Relaxed surfaces of NCa2InTl3 (R3m)

Miller indices refer to the conventional cell with roughly a = 3.6 Å, c = 47.8 Å. A slab's termination, or an adsorbate's site, needn't be the most stable one. Unless it was free, the lattice is the bulk crystal's, which may come from another functional.

A (0001) slab (2 Ca, 1 In, 1 N and 3 Tl atoms), relaxed in r2SCAN with the first 3 atoms held:
7
Lattice="3.5978 0 0 -1.7989 3.1158 0 0 0 28.0517" pbc="T T F"
Ca 1.799 1.039 12.831
N 0 0 14.046
Ca 0 2.077 15.307
Tl 0 0 7.233
Tl 0 2.077 9.935
In 1.799 1.039 18.182
Tl 0 0 20.81

A (0001) slab (2 Ca, 1 In, 1 N and 3 Tl atoms), relaxed in r2SCAN with the first 2 atoms held:
7
Lattice="3.5978 0 0 -1.7989 3.1158 0 0 0 27.8817" pbc="T T F"
In 0 0 12.768
Tl 0 2.077 15.221
Ca 0 0 7.565
N 0 2.077 8.692
Ca 1.799 1.039 10.046
Tl 1.799 1.039 17.871
Tl 0 0 20.567

A (10-17) slab (8 Ca, 4 In, 4 N and 12 Tl atoms), relaxed in r2SCAN with the first 14 atoms held:
28
Lattice="3.5978 0 0 -1.7989 17.239 0 0 0 24.3345" pbc="T T F"
Ca 1.799 14.358 10.335
Tl 0 11.409 10.561
Tl 1.799 8.658 10.696
Tl 0 5.863 10.85
N 0 15.898 10.764
In 1.799 3.201 10.943
Ca 0 0.24 11.174
Ca 0 15.672 13.16
Tl 1.799 12.723 13.386
Tl 0 9.972 13.521
N 1.799 17.212 13.589
Tl 1.799 7.177 13.675
In 0 4.515 13.768
Ca 1.799 1.554 13.999
Ca 0 13.222 7.441
Tl 0 7.543 7.649
Tl 1.799 10.272 7.845
Tl 1.799 4.791 7.969
N 1.799 14.576 8.006
Ca 0 16.192 8.332
In 0 2.211 8.475
Tl 0 13.699 16.049
Ca 1.799 16.969 16.018
N 1.799 1.302 16.332
In 1.799 5.545 16.321
Tl 1.799 10.959 16.31
Tl 0 8.197 16.829
Ca 0 2.683 16.889

A (1 0 -1 10) slab (10 Ca, 5 In, 5 N and 15 Tl atoms), relaxed in r2SCAN with the first 13 atoms held:
35
Lattice="3.5978 0 0 0 18.7668 0 0 0 27.6879" pbc="T T F"
In 0 16.362 11.718
Ca 1.799 10.258 12.033
N 0 11.845 12.225
Ca 1.799 13.47 12.392
Tl 0 7.376 12.7
Tl 1.799 4.677 13.247
Tl 0 1.937 13.821
In 1.799 18.086 14.313
Ca 0 11.982 14.628
N 1.799 13.569 14.82
Ca 0 15.194 14.988
Tl 1.799 9.101 15.295
Tl 0 6.401 15.842
Tl 0 4.174 7.588
Tl 1.799 1.401 7.982
Tl 0 17.42 8.367
Ca 0 8.69 9.349
In 1.799 15.047 9.445
N 1.799 10.121 9.7
Ca 0 11.767 9.774
Tl 1.799 5.763 10.075
Tl 0 2.999 10.697
Tl 1.799 0.156 11.109
Tl 1.799 3.673 16.357
In 0 1.067 16.896
Ca 1.799 13.66 17.221
N 0 15.239 17.474
Ca 1.799 16.917 17.515
Tl 0 10.54 17.797
Tl 1.799 7.949 18.561
Tl 0 5.23 19.135
In 1.799 2.601 19.303
Ca 0 15.579 19.819
N 1.799 17.112 19.869
Ca 0 18.623 20.154

A (10-14) slab (8 Ca, 4 In, 4 N and 12 Tl atoms), relaxed in r2SCAN with the first 10 atoms held:
28
Lattice="3.5978 0 0 0 16.1736 0 0 0 26.7164" pbc="T T F"
N 1.799 15.345 11.505
Ca 0 0.656 12.185
In 1.799 3.612 12.474
Tl 0 6.249 12.848
Tl 1.799 9.028 13.184
Tl 0 11.76 13.532
Ca 1.799 14.703 13.825
N 0 16.145 14.516
Ca 1.799 1.456 15.196
In 0 4.412 15.485
Ca 1.799 13.415 7.711
Tl 0 10.41 7.895
N 0 14.596 8.554
Ca 1.799 16.119 9.191
Tl 1.799 5.586 9.347
In 0 3.081 9.932
Tl 0 8.175 10.108
Tl 1.799 10.963 10.662
Ca 0 13.913 10.807
Tl 1.799 7.045 15.876
Tl 0 9.778 16.088
Tl 1.799 12.482 16.504
Ca 0 15.523 16.884
N 1.799 0.851 17.453
Ca 0 2.119 18.243
In 1.799 5.039 18.31
Tl 1.799 10.309 18.863
Tl 0 7.53 19.015
